Relaxed structures from a DFT study of gaseous SeHEt; name: ethylhydridoselenium

They can include metastable forms and fragments. An ion may have rearranged or come apart. Learned potentials proposed many of the starting structures.

The neutral form of SeHEt (2 C, 6 H and 1 Se atoms, singlet), relaxed in ωB97X-D3(BJ):
9
pbc="F F F"
Se 0.33 -0.136 1.984
H -1.113 -0.382 2.006
C -0.093 -0.418 -0.881
C 0.357 0.583 0.171
H -0.025 0.021 -1.882
H 0.526 -1.317 -0.853
H -1.13 -0.719 -0.715
H -0.248 1.489 0.154
H 1.397 0.879 0.016

The cation of SeHEt (2 C, 6 H and 1 Se atoms, charge +1, doublet), relaxed in ωB97X-D3(BJ):
9
pbc="F F F"
Se 0.903 0.399 1.621
H 1.022 1.858 1.811
C -0.329 -0.944 -0.577
C -0.036 0.459 -0.072
H -0.969 -1.498 0.111
H -0.856 -0.859 -1.529
H 0.587 -1.511 -0.753
H 0.612 1.042 -0.735
H -0.934 1.055 0.123

The anion of SeHEt (2 C, 6 H and 1 Se atoms, charge -1, doublet), relaxed in ωB97X-D3(BJ):
9
pbc="F F F"
Se 0.482 -1.385 2.727
H -0.881 -0.898 2.468
C -0.068 -0.227 -1.001
C 0.254 1.091 -0.392
H 0.499 -0.402 -1.927
H 0.148 -1.027 -0.287
H -1.132 -0.299 -1.275
H 0.504 1.141 0.661
H 0.194 2.006 -0.974
